Relaxed point defects in In3NaSe3 (Pnnm)

Each is one defect in a periodic cell, named by the atoms that it adds and removes. Nearby atoms may have rearranged, and its site needn't be the most stable one. Unless it was free, the lattice is the bulk crystal's, which may come from another functional.

Na in place of one In atom (In35Na13Se36, charge -1, atomic moments summing to 0.6 μB), relaxed in r2SCAN+rVV10:
84
Lattice="0 0 -12.164 0 -12.324 0 -14.9519 0 0" pbc="T T T"
In -2.624 -5.77 -12.153
Na -6.225 -4.748 -12.151
In -4.659 -11.871 -10.204
In -11.788 -10.406 -10.155
Se -1.262 -7.992 -10.183
Se -10.853 -7.933 -10.165
Se -8.787 -4.403 -10.16
Se -4.046 -4.415 -10.15
In -7.869 -1.805 -10.156
Na -13.752 -1.45 -10.153
In -10.224 -0.393 -10.164
Na -1.172 -10.884 -10.144
In -7.02 -10.409 -10.138
Se -13.661 -4.316 -10.126
In -3.17 -1.916 -10.133
Se -6.329 -7.763 -10.024
In -4.385 -8.063 -8.17
In -12.18 -6.574 -8.15
Se -13.661 -10.584 -8.14
Se -8.711 -10.557 -8.123
Se -3.388 -10.528 -8.124
In -14.553 -7.97 -8.141
Na -8.651 -7.68 -8.139
In -2.776 -5.776 -8.097
Na -6.283 -4.754 -8.15
In -0.41 -4.359 -8.126
In -10.623 -4.254 -8.123
Se -6.231 -1.869 -8.125
Se -11.549 -1.771 -8.133
Se -1.268 -1.744 -8.114
In -4.674 -11.906 -6.081
Na -1.2 -10.835 -6.083
In -7.053 -10.533 -6.098
In -11.805 -10.428 -6.1
Se -1.23 -7.984 -6.095
Se -10.883 -7.948 -6.108
Se -6.171 -7.925 -6.105
Se -8.778 -4.456 -6.092
Se -13.705 -4.359 -6.094
Se -4.08 -4.382 -6.083
In -7.882 -1.856 -6.101
In -3.126 -1.91 -6.095
Na -13.755 -1.497 -6.108
In -10.227 -0.416 -6.11
Se -13.66 -10.587 -4.058
Se -8.715 -10.55 -4.073
Se -3.389 -10.526 -4.051
In -14.549 -7.97 -4.052
Na -8.65 -7.672 -4.088
In -12.178 -6.572 -4.077
In -2.779 -5.777 -4.054
In -0.415 -4.356 -4.065
In -10.621 -4.255 -4.056
Se -6.233 -1.866 -4.076
Se -11.55 -1.773 -4.078
Se -1.27 -1.739 -4.073
In -4.392 -8.062 -4.041
Na -6.283 -4.753 -3.983
Se -6.336 -7.762 -2.185
In -7.024 -10.406 -2.059
Se -13.663 -4.317 -2.07
In -3.175 -1.916 -2.056
Na -13.754 -1.453 -2.062
In -10.225 -0.392 -2.061
In -4.664 -11.867 -1.96
Na -1.17 -10.882 -2.027
In -11.788 -10.404 -2.039
Se -1.258 -7.988 -2.012
Se -10.853 -7.933 -2.048
Se -8.786 -4.401 -2.022
Se -4.044 -4.418 -2.008
In -7.869 -1.804 -2.042
Se -3.233 -10.718 -0.006
Se -13.64 -10.574 -0.015
Se -8.681 -10.481 -0.014
Na -4.521 -8.298 -0.028
In -14.524 -7.963 -0.016
Na -8.621 -7.62 -0.031
In -12.164 -6.556 -0.029
In -10.633 -4.225 -0.007
In -0.333 -4.248 -0.014
Se -11.564 -1.751 -0.025
Se -6.215 -1.848 -0.018
Se -1.27 -1.704 -0.011

Na in place of one Se atom (In36Na13Se35, charge +1), relaxed in r2SCAN+rVV10:
84
Lattice="0 0 -12.164 0 -12.324 0 -14.9519 0 0" pbc="T T T"
Se -13.741 -10.629 -12.158
In -2.751 -5.731 -12.158
Na -6.127 -4.637 -12.155
In -10.721 -4.244 -12.161
In -7.064 -10.477 -10.514
Se -10.822 -8.041 -10.194
Se -6.197 -7.868 -10.196
Se -8.77 -4.44 -10.183
In -7.886 -1.809 -10.173
In -4.71 -11.899 -10.132
Na -1.245 -10.869 -10.117
In -11.951 -10.491 -10.075
Se -1.234 -8.003 -10.106
Se -13.693 -4.379 -10.12
Se -4.041 -4.374 -10.118
In -3.117 -1.888 -10.136
Na -13.821 -1.532 -10.136
In -10.288 -0.457 -10.124
Se -8.643 -10.581 -8.28
Se -13.665 -10.628 -8.058
Se -3.442 -10.533 -8.095
In -4.396 -8.065 -8.117
In -14.509 -7.988 -8.113
Na -8.617 -7.749 -8.142
In -12.137 -6.59 -8.095
In -2.778 -5.767 -8.073
Na -6.276 -4.68 -8.132
In -0.406 -4.362 -8.091
In -10.559 -4.284 -8.116
Se -11.533 -1.8 -8.118
Se -6.242 -1.821 -8.146
Se -1.266 -1.74 -8.091
In -4.734 -11.923 -6.07
Na -1.286 -10.874 -6.075
In -7.125 -10.546 -6.079
In -11.727 -10.421 -6.079
Se -10.792 -7.964 -6.082
Se -1.203 -8.01 -6.09
Se -6.246 -7.916 -6.084
Se -13.656 -4.367 -6.086
Se -8.74 -4.434 -6.078
Se -4.108 -4.377 -6.078
In -3.145 -1.909 -6.082
In -7.848 -1.83 -6.086
Na -13.784 -1.491 -6.084
In -10.207 -0.429 -6.089
Se -13.673 -10.628 -4.106
Se -3.437 -10.536 -4.054
In -4.396 -8.072 -4.056
In -14.514 -7.989 -4.059
In -12.141 -6.592 -4.07
In -2.784 -5.773 -4.069
In -0.412 -4.366 -4.082
Se -11.529 -1.792 -4.052
Se -1.263 -1.742 -4.074
Na -8.621 -7.756 -4.017
Na -6.278 -4.692 -4.027
In -10.568 -4.281 -4.044
Se -6.236 -1.826 -4.03
Se -8.653 -10.589 -3.88
In -11.962 -10.498 -2.085
Se -1.231 -8.003 -2.055
Se -13.7 -4.395 -2.053
In -4.71 -11.903 -2.017
Na -1.243 -10.871 -2.03
Se -10.843 -8.048 -1.975
Se -6.199 -7.873 -1.984
Se -8.774 -4.435 -1.979
Se -4.044 -4.375 -2.035
In -3.114 -1.891 -2.026
In -7.88 -1.813 -2.001
Na -13.816 -1.55 -2.048
In -10.277 -0.45 -2.049
In -7.076 -10.496 -1.647
Se -3.352 -10.524 0.001
Na -9.718 -9.911 0.001
In -4.287 -8.056 -0.01
In -14.575 -7.996 0.001
Na -8.563 -6.906 -0.012
In -12.192 -6.63 0.001
In -0.382 -4.351 0.001
Se -11.642 -1.795 -0.009
Se -6.213 -1.827 -0.003
Se -1.249 -1.735 -0.001

Na in place of one Se atom (In36Na13Se35, charge +3), relaxed in r2SCAN+rVV10:
84
Lattice="0 0 -12.164 0 -12.324 0 -14.9519 0 0" pbc="T T T"
Se -13.775 -10.625 -12.162
In -2.723 -5.821 -12.157
Na -6.128 -4.532 -12.158
In -10.761 -4.242 -12.158
Se -3.384 -10.553 -12.148
In -4.552 -12.088 -10.232
Se -10.794 -8.061 -10.228
Se -6.264 -7.938 -10.175
Se -8.781 -4.374 -10.189
In -7.909 -1.76 -10.188
In -10.337 -0.451 -10.183
Na -1.235 -10.845 -10.06
In -11.959 -10.471 -10.137
Se -1.261 -7.995 -10.114
Se -13.685 -4.403 -10.121
Se -4.043 -4.444 -10.124
In -3.014 -2.054 -10.134
Na -13.821 -1.552 -10.107
In -6.792 -10.577 -9.743
Se -6.269 -1.758 -8.154
Se -13.67 -10.621 -8.096
Se -3.532 -10.559 -8.114
Se -8.781 -10.473 -8.132
In -14.519 -7.992 -8.131
In -4.377 -8.04 -8.103
Na -8.662 -7.602 -8.096
In -12.148 -6.591 -8.122
In -2.745 -5.773 -8.059
Na -6.282 -4.624 -8.125
In -0.367 -4.395 -8.079
In -10.581 -4.268 -8.12
Se -11.526 -1.776 -8.143
Se -1.272 -1.771 -8.088
In -4.782 -11.969 -6.066
Na -1.359 -10.847 -6.058
In -7.12 -10.511 -6.083
In -11.798 -10.416 -6.082
Se -10.855 -7.957 -6.085
Se -1.204 -7.998 -6.085
Se -6.248 -7.903 -6.09
Se -13.615 -4.352 -6.086
Se -8.754 -4.41 -6.076
Se -4.113 -4.389 -6.082
In -3.169 -1.931 -6.092
In -7.886 -1.805 -6.084
Na -13.75 -1.453 -6.089
In -10.235 -0.402 -6.088
Se -13.681 -10.62 -4.074
In -4.379 -8.041 -4.082
Na -8.667 -7.602 -4.078
In -12.154 -6.589 -4.057
In -2.747 -5.773 -4.092
In -0.368 -4.395 -4.093
Se -1.276 -1.771 -4.089
Se -3.556 -10.567 -4.014
Se -8.762 -10.473 -4.017
In -14.524 -7.991 -4.036
Na -6.282 -4.623 -4.036
In -10.584 -4.267 -4.029
Se -11.527 -1.777 -4.029
Se -6.264 -1.755 -4.02
In -6.768 -10.558 -2.416
Na -1.241 -10.855 -2.075
Se -13.688 -4.404 -2.052
Na -13.825 -1.552 -2.074
In -11.97 -10.475 -2.033
Se -1.267 -8.002 -2.049
Se -6.262 -7.916 -2
Se -8.781 -4.373 -1.965
Se -4.046 -4.448 -2.035
In -3.017 -2.057 -2.045
In -7.908 -1.76 -1.988
In -10.332 -0.445 -2
In -4.568 -12.103 -1.865
Se -10.803 -8.067 -1.947
Na -9.434 -9.911 -0.013
In -4.37 -8.079 -0.003
In -14.592 -7.993 -0.003
In -12.189 -6.658 -0.008
Na -8.646 -6.748 -0.005
In -0.355 -4.437 -0.003
Se -11.685 -1.801 -0.008
Se -1.238 -1.823 -0.006
Se -6.193 -1.733 -0.007

Na in place of one Se atom (In36Na13Se35, charge -1), relaxed in r2SCAN+rVV10:
84
Lattice="0 0 -12.164 0 -12.324 0 -14.9519 0 0" pbc="T T T"
Se -13.704 -10.633 -12.162
In -14.54 -8.008 -12.16
In -12.18 -6.599 -12.152
In -2.769 -5.739 -12.161
Se -11.531 -1.757 -12.153
In -10.673 -4.233 -12.143
In -7.438 -10.661 -10.483
Se -10.825 -8.039 -10.175
Se -6.256 -7.986 -10.188
Se -8.743 -4.542 -10.168
Na -13.755 -1.518 -10.157
In -10.083 -0.362 -10.158
In -4.867 -11.825 -10.139
Na -1.282 -10.895 -10.146
Se -1.231 -8.021 -10.13
Se -13.705 -4.376 -10.131
Se -4.039 -4.359 -10.124
In -7.807 -1.922 -10.122
In -3.163 -1.808 -10.141
In -11.93 -10.528 -10.021
In -4.413 -8.076 -8.163
Se -11.463 -1.77 -8.18
Se -3.43 -10.522 -8.11
In -14.523 -7.993 -8.12
Na -8.626 -7.811 -8.134
In -12.154 -6.582 -8.106
In -2.79 -5.766 -8.095
Na -6.251 -4.798 -8.134
In -0.412 -4.354 -8.092
In -10.573 -4.274 -8.121
Se -6.188 -1.94 -8.073
Se -1.236 -1.732 -8.095
Se -13.715 -10.638 -8.044
Se -8.738 -10.642 -8.017
In -4.681 -11.903 -6.055
Na -1.253 -10.867 -6.104
In -11.743 -10.447 -6.069
Se -10.843 -7.955 -6.087
Se -1.221 -7.994 -6.093
Se -6.222 -7.918 -6.086
Se -8.764 -4.511 -6.062
Se -4.066 -4.362 -6.076
Se -13.644 -4.339 -6.094
In -7.86 -1.915 -6.071
In -3.087 -1.886 -6.073
Na -13.711 -1.445 -6.13
In -10.139 -0.39 -6.126
In -7.087 -10.569 -6.017
Se -13.705 -10.612 -4.077
Se -3.364 -10.501 -4.066
In -14.54 -7.972 -4.053
In -4.313 -8.039 -4.089
Na -8.637 -7.778 -4.056
In -12.162 -6.581 -4.075
In -2.736 -5.732 -4.083
In -0.378 -4.308 -4.061
Se -1.221 -1.702 -4.07
Se -8.764 -10.616 -4.023
Na -6.232 -4.786 -3.977
In -10.585 -4.274 -4.021
Se -6.225 -1.91 -4.043
Se -11.509 -1.781 -4.04
In -4.887 -11.767 -2.068
In -11.943 -10.5 -2.114
Se -6.141 -7.75 -2.078
Se -3.991 -4.352 -2.052
In -10.209 -0.417 -2.081
Na -1.26 -10.891 -1.998
Se -10.854 -8.025 -1.995
Se -1.228 -8 -2.028
Se -13.682 -4.367 -2.016
Se -8.77 -4.44 -1.978
In -7.83 -1.808 -1.992
In -3.194 -1.781 -2.02
Na -13.764 -1.512 -2.004
In -7.321 -10.318 -1.659
Se -3.419 -10.506 -0.004
Na -9.805 -9.876 -0.008
In -4.353 -8.049 0
Na -8.508 -7.009 -0.018
Na -6.095 -4.731 -0.045
In -0.421 -4.309 0.001
Se -6.166 -1.916 -0.002
Se -1.221 -1.687 0

Na in place of one Se atom (In36Na13Se35, charge -3), loosely relaxed in r2SCAN+rVV10:
84
Lattice="0 0 -12.164 0 -12.324 0 -14.9519 0 0" pbc="T T T"
In -12.148 -6.601 -12.162
Se -3.43 -10.519 -12.146
In -14.44 -8.148 -12.15
In -4.304 -8.05 -12.14
Na -10.223 -9.967 -12.01
In -7.433 -10.43 -10.559
In -10.224 -0.368 -10.29
Se -1.193 -8.02 -10.162
Se -10.544 -7.801 -10.215
Se -8.753 -4.445 -10.204
Se -4.014 -4.409 -10.155
Se -13.677 -4.306 -10.182
In -3.22 -1.826 -10.159
In -4.959 -11.832 -10.104
Na -1.343 -10.9 -10.088
Se -6.156 -7.832 -10.126
In -7.848 -1.798 -10.147
Na -13.74 -1.319 -10.14
In -11.159 -10.251 -9.057
Na -6.234 -4.784 -8.244
In -10.645 -4.298 -8.192
Se -11.447 -1.769 -8.234
Se -3.489 -10.541 -8.058
In -14.485 -8.292 -8.142
In -4.362 -8.08 -8.097
In -12.156 -6.687 -8.137
In -2.732 -5.806 -8.124
In -0.37 -4.411 -8.149
Se -6.183 -1.937 -8.103
Se -1.269 -1.844 -8.139
Se -8.459 -10.667 -8.021
Na -8.557 -7.779 -8.011
Se -14.28 -10.975 -7.93
In -11.985 -10.493 -6.336
Na -13.766 -1.398 -6.236
Se -10.892 -7.986 -6.058
Se -1.183 -7.881 -6.103
Se -8.768 -4.522 -6.132
Se -13.636 -4.353 -6.125
Se -4.052 -4.386 -6.108
In -7.911 -1.894 -6.139
In -3.047 -1.924 -6.11
In -10.165 -0.301 -6.106
In -4.639 -11.956 -5.952
Na -1.359 -10.762 -5.991
Se -6.168 -7.892 -6.001
In -6.972 -10.544 -5.901
Se -13.727 -10.577 -4.162
Se -8.846 -10.626 -4.148
In -14.522 -7.941 -4.055
Na -8.662 -7.782 -4.077
In -12.124 -6.593 -4.056
In -2.734 -5.711 -4.081
In -10.559 -4.285 -4.068
In -0.367 -4.308 -4.099
Se -6.256 -1.909 -4.092
Se -11.512 -1.811 -4.087
Se -1.211 -1.712 -4.089
In -4.274 -8.041 -3.982
Na -6.238 -4.776 -4.044
Se -3.369 -10.513 -3.942
In -11.984 -10.518 -2.207
Se -13.689 -4.364 -2.051
Se -4.017 -4.346 -2.066
In -10.23 -0.411 -2.127
In -4.994 -11.748 -1.969
Se -10.823 -8.065 -2.01
Se -6.174 -7.863 -2.009
Se -1.175 -7.939 -2.001
Se -8.715 -4.456 -2.038
In -7.838 -1.798 -2.016
In -3.224 -1.745 -2.039
Na -13.799 -1.496 -2.039
Na -1.174 -10.833 -1.87
In -7.576 -10.406 -1.65
Se -13.633 -10.707 -0.089
Na -8.465 -7.155 -0.068
In -2.73 -5.741 -0.053
Se -11.57 -1.794 -0.076
Na -6.118 -4.745 -0.026
In -0.411 -4.271 -0.025
In -10.631 -4.25 -0.047
Se -6.164 -1.925 -0.025
Se -1.232 -1.668 -0.017

Na in place of one Se atom (In36Na13Se35, charge +2, atomic moments summing to 0.6 μB), relaxed in r2SCAN+rVV10:
84
Lattice="0 0 -12.164 0 -12.324 0 -14.9519 0 0" pbc="T T T"
Se -13.742 -10.623 -12.162
In -2.726 -5.773 -12.156
Na -6.124 -4.618 -12.152
In -10.746 -4.224 -12.16
Se -3.413 -10.54 -12.143
In -7.028 -10.5 -10.405
Se -10.82 -8.036 -10.206
Se -6.215 -7.878 -10.189
Se -8.788 -4.407 -10.185
In -7.889 -1.798 -10.185
In -4.657 -11.985 -10.117
Na -1.244 -10.876 -10.101
In -11.948 -10.476 -10.092
Se -1.246 -8.01 -10.116
Se -13.687 -4.393 -10.123
Se -4.035 -4.407 -10.119
In -3.082 -1.96 -10.136
Na -13.809 -1.542 -10.119
In -10.288 -0.436 -10.141
Se -8.645 -10.568 -8.249
Se -6.239 -1.788 -8.158
Se -13.666 -10.621 -8.073
Se -3.484 -10.549 -8.099
In -4.4 -8.063 -8.116
In -14.519 -7.993 -8.121
Na -8.632 -7.719 -8.133
In -12.147 -6.585 -8.108
In -2.764 -5.787 -8.07
Na -6.274 -4.663 -8.131
In -0.393 -4.381 -8.092
In -10.577 -4.269 -8.113
Se -11.515 -1.775 -8.128
Se -1.268 -1.764 -8.092
Na -1.304 -10.885 -6.056
In -7.104 -10.528 -6.087
In -11.753 -10.406 -6.084
Se -10.815 -7.951 -6.087
Se -1.215 -8.017 -6.092
Se -6.242 -7.915 -6.084
Se -13.646 -4.373 -6.087
Se -8.753 -4.4 -6.076
Se -4.103 -4.393 -6.079
In -3.146 -1.932 -6.087
In -7.848 -1.81 -6.086
Na -13.752 -1.491 -6.099
In -10.194 -0.387 -6.095
In -4.742 -11.956 -6.048
Se -13.676 -10.616 -4.102
In -4.4 -8.072 -4.054
In -14.528 -7.987 -4.054
In -12.155 -6.579 -4.075
In -2.769 -5.79 -4.075
In -0.396 -4.384 -4.084
Se -11.517 -1.768 -4.051
Se -1.264 -1.766 -4.079
Se -3.481 -10.558 -4.022
Na -8.639 -7.719 -4.041
Na -6.277 -4.666 -4.03
In -10.582 -4.261 -4.041
Se -6.233 -1.788 -4.021
Se -8.646 -10.571 -3.912
In -11.963 -10.48 -2.078
Se -13.692 -4.398 -2.054
Na -13.805 -1.55 -2.06
In -4.65 -11.993 -1.974
Na -1.245 -10.873 -2.016
Se -10.838 -8.039 -1.974
Se -1.247 -8.007 -2.048
Se -6.219 -7.874 -1.985
Se -8.791 -4.402 -1.974
Se -4.042 -4.414 -2.036
In -3.077 -1.971 -2.036
In -7.885 -1.797 -1.99
In -10.284 -0.43 -2.045
In -7.024 -10.507 -1.777
Na -9.656 -9.889 -0.017
In -4.324 -8.051 -0.006
In -14.576 -7.998 -0.001
Na -8.621 -6.821 -0.002
In -12.2 -6.621 -0.006
In -0.368 -4.374 -0.003
Se -11.646 -1.775 -0.01
Se -6.194 -1.801 -0.005
Se -1.255 -1.767 -0.002

Na in place of one Se atom (In36Na13Se35, charge -2, atomic moments summing to 0.6 μB), loosely relaxed in r2SCAN+rVV10:
84
Lattice="0 0 -12.164 0 -12.324 0 -14.9519 0 0" pbc="T T T"
Se -3.396 -10.541 -12.16
In -14.46 -8.155 -12.153
In -4.288 -8.072 -12.154
In -12.164 -6.612 -12.155
Na -10.195 -9.968 -12.026
In -7.288 -10.49 -10.584
In -10.229 -0.376 -10.28
Se -1.195 -8.012 -10.152
Se -6.181 -7.895 -10.181
Se -10.555 -7.81 -10.214
Se -8.753 -4.449 -10.191
Se -4.047 -4.421 -10.151
Se -13.68 -4.297 -10.165
In -3.217 -1.882 -10.155
In -7.859 -1.812 -10.152
In -4.869 -11.883 -10.137
Na -1.312 -10.894 -10.08
Na -13.742 -1.309 -10.129
In -11.165 -10.257 -9.07
Na -6.266 -4.723 -8.196
In -10.645 -4.292 -8.173
Se -11.443 -1.759 -8.206
Se -8.438 -10.646 -8.104
Se -3.514 -10.554 -8.088
In -14.483 -8.289 -8.139
In -4.391 -8.087 -8.123
In -12.155 -6.683 -8.125
In -2.745 -5.818 -8.123
In -0.388 -4.414 -8.15
Se -6.183 -1.875 -8.11
Se -1.314 -1.849 -8.146
Na -8.559 -7.765 -8.025
Se -14.264 -10.975 -7.918
In -11.95 -10.457 -6.341
Na -13.791 -1.382 -6.242
Se -1.197 -7.878 -6.114
Se -8.768 -4.466 -6.117
Se -4.062 -4.399 -6.106
Se -13.656 -4.337 -6.128
In -3.087 -1.93 -6.104
In -7.893 -1.847 -6.122
In -10.185 -0.31 -6.093
In -4.683 -11.965 -5.992
Na -1.374 -10.758 -6.008
Se -10.863 -7.969 -6.045
Se -6.183 -7.882 -6.021
In -6.999 -10.518 -5.922
Se -13.706 -10.564 -4.185
In -14.529 -7.937 -4.066
In -12.132 -6.586 -4.057
In -2.733 -5.729 -4.084
Na -6.251 -4.723 -4.058
In -10.571 -4.275 -4.062
In -0.371 -4.316 -4.092
Se -6.248 -1.861 -4.069
Se -11.527 -1.803 -4.089
Se -1.247 -1.724 -4.076
Se -8.744 -10.573 -4.008
Se -3.402 -10.527 -3.969
In -4.29 -8.052 -4
Na -8.655 -7.728 -4.038
In -11.997 -10.513 -2.201
Se -4.026 -4.367 -2.062
In -10.258 -0.423 -2.118
In -4.893 -11.822 -1.983
Se -10.841 -8.061 -2.003
Se -6.177 -7.879 -2
Se -1.185 -7.939 -2.012
Se -13.695 -4.355 -2.042
Se -8.73 -4.449 -2.027
In -7.857 -1.799 -2.01
In -3.202 -1.808 -2.04
Na -13.81 -1.485 -2.032
Na -1.169 -10.825 -1.918
In -7.366 -10.442 -1.622
Se -13.657 -10.716 -0.1
Na -8.49 -7.112 -0.063
Se -11.581 -1.797 -0.06
In -2.728 -5.757 -0.042
Na -6.136 -4.726 -0.032
In -10.649 -4.256 -0.031
In -0.404 -4.3 -0.01
Se -6.176 -1.911 -0.027
Se -1.286 -1.709 -0.007

In in place of one Se atom (In37Na12Se35, charge +1), relaxed in r2SCAN+rVV10:
84
Lattice="0 0 -12.164 0 -12.324 0 -14.9519 0 0" pbc="T T T"
Se -8.69 -10.442 -12.158
In -14.535 -8.07 -12.15
In -4.59 -8.097 -12.157
In -12.219 -6.583 -12.156
Se -13.607 -10.654 -12.147
In -2.794 -10.288 -12.081
Na -8.731 -7.555 -12.149
In -7.029 -10.376 -10.157
Se -1.335 -8.3 -10.207
Se -13.712 -4.409 -10.158
In -7.918 -1.857 -10.174
In -3.059 -1.907 -10.206
Na -13.652 -1.58 -10.221
In -11.783 -10.416 -10.127
Se -10.901 -7.934 -10.118
Se -8.787 -4.452 -10.147
Se -4.074 -4.325 -10.144
In -10.223 -0.392 -10.145
Se -6.337 -7.734 -10.028
In -4.872 -12.116 -9.921
Na -0.932 -11.227 -9.716
Na -6.304 -4.71 -8.17
Se -6.187 -1.793 -8.172
Se -13.601 -10.605 -8.06
Se -8.68 -10.542 -8.111
Se -3.432 -10.543 -8.147
In -14.603 -8.043 -8.12
In -4.36 -8.044 -8.125
Na -8.729 -7.665 -8.079
In -12.257 -6.545 -8.144
In -2.808 -5.722 -8.146
In -0.408 -4.386 -8.132
In -10.598 -4.272 -8.093
Se -11.532 -1.79 -8.127
Se -1.253 -1.722 -8.136
In -4.674 -11.878 -6.056
In -7.049 -10.493 -6.071
In -11.74 -10.396 -6.054
Se -1.289 -8.031 -6.069
Se -10.946 -7.902 -6.074
Se -6.164 -7.898 -6.077
Se -13.725 -4.37 -6.094
Se -8.71 -4.369 -6.081
Se -4.075 -4.356 -6.098
In -3.116 -1.886 -6.098
In -7.829 -1.72 -6.082
Na -13.719 -1.496 -6.119
In -10.24 -0.409 -6.128
Na -1.223 -10.885 -6.04
Se -13.613 -10.614 -4.066
Na -8.727 -7.636 -4.063
In -10.609 -4.276 -4.084
Se -11.53 -1.791 -4.096
Se -1.243 -1.716 -4.058
Se -8.691 -10.511 -4.04
Se -3.421 -10.536 -3.988
In -14.607 -8.042 -4.014
In -4.35 -8.04 -4.036
In -12.26 -6.556 -4.001
In -2.809 -5.707 -4.047
Na -6.289 -4.71 -4.028
In -0.406 -4.382 -4.049
Se -6.171 -1.79 -4.01
Na -0.932 -11.177 -2.336
In -4.857 -12.091 -2.194
Se -6.321 -7.743 -2.123
In -10.219 -0.393 -2.106
In -11.789 -10.422 -1.997
In -7.035 -10.375 -2
Se -10.901 -7.939 -2.023
Se -8.786 -4.457 -2.035
Se -13.712 -4.417 -2.023
Se -4.069 -4.306 -2.044
In -7.912 -1.86 -2.008
In -3.045 -1.891 -1.998
Na -13.654 -1.583 -2.037
Se -1.328 -8.263 -1.93
In -2.9 -5.828 -0.028
Na -6.265 -4.756 -0.016
In -0.479 -4.484 -0.005
In -10.652 -4.263 -0.009
Se -6.24 -1.892 -0.008
Se -11.509 -1.774 -0.033
Se -1.202 -1.795 -0.012

In in place of one Se atom (In37Na12Se35, charge +3), relaxed in r2SCAN+rVV10:
84
Lattice="0 0 -12.164 0 -12.324 0 -14.9519 0 0" pbc="T T T"
Se -13.714 -10.595 -12.159
In -14.6 -7.977 -12.162
In -2.759 -5.736 -12.161
Na -6.294 -4.603 -12.161
In -10.716 -4.284 -12.157
Se -3.431 -10.54 -12.145
In -11.88 -10.392 -10.151
Se -10.825 -7.985 -10.185
Se -6.215 -7.866 -10.154
In -10.371 -0.417 -10.165
In -4.573 -11.981 -10.104
Na -1.195 -10.828 -10.104
Se -1.286 -7.975 -10.124
Se -8.795 -4.463 -10.15
Se -13.689 -4.351 -10.135
Se -4.112 -4.376 -10.148
In -3.065 -1.984 -10.133
Na -13.803 -1.492 -10.138
In -7.994 -1.923 -10.034
In -6.865 -10.421 -9.795
Se -13.663 -10.597 -8.117
Se -8.791 -10.465 -8.113
Se -3.433 -10.52 -8.079
In -14.568 -7.981 -8.118
In -4.324 -8.014 -8.085
Na -8.681 -7.582 -8.081
In -12.184 -6.611 -8.128
In -2.754 -5.708 -8.097
Na -6.28 -4.665 -8.076
In -10.64 -4.284 -8.091
In -0.371 -4.341 -8.102
Se -11.528 -1.774 -8.137
Se -6.27 -1.777 -8.125
Se -1.292 -1.73 -8.101
In -4.735 -11.915 -6.068
In -7.101 -10.497 -6.094
In -11.834 -10.397 -6.079
Se -1.261 -7.975 -6.083
Se -10.879 -7.943 -6.083
Se -6.213 -7.888 -6.093
Se -8.778 -4.416 -6.073
Se -4.096 -4.36 -6.082
Se -13.659 -4.289 -6.087
In -3.158 -1.901 -6.088
In -7.916 -1.811 -6.082
Na -13.757 -1.402 -6.101
In -10.259 -0.379 -6.094
Na -1.24 -10.838 -6.034
Se -8.778 -10.473 -4.055
In -4.323 -8.016 -4.102
Na -8.682 -7.592 -4.091
In -2.756 -5.712 -4.067
Na -6.281 -4.665 -4.087
In -10.646 -4.278 -4.058
In -0.377 -4.334 -4.074
Se -1.293 -1.722 -4.072
Se -13.674 -10.595 -4.048
Se -3.474 -10.533 -4.032
In -14.571 -7.979 -4.043
In -12.19 -6.604 -4.049
Se -11.531 -1.766 -4.037
Se -6.259 -1.772 -4.049
In -6.844 -10.421 -2.392
In -7.986 -1.924 -2.139
Na -13.807 -1.495 -2.052
In -4.582 -12.008 -1.968
Na -1.208 -10.827 -2.017
In -11.892 -10.395 -2.009
Se -10.841 -7.989 -1.994
Se -1.288 -7.976 -2.033
Se -6.212 -7.858 -2.034
Se -8.8 -4.458 -2.005
Se -13.7 -4.354 -2.04
Se -4.111 -4.385 -2.016
In -3.056 -1.996 -2.037
In -10.36 -0.406 -2.021
In -8.041 -11.77 -0.011
In -4.321 -8.046 -0.008
Na -8.626 -7.575 -0.019
In -12.204 -6.637 -0.006
In -0.375 -4.374 0
Se -11.621 -1.814 -0.015
Se -1.275 -1.756 -0.002
Se -6.36 -1.661 -0.003
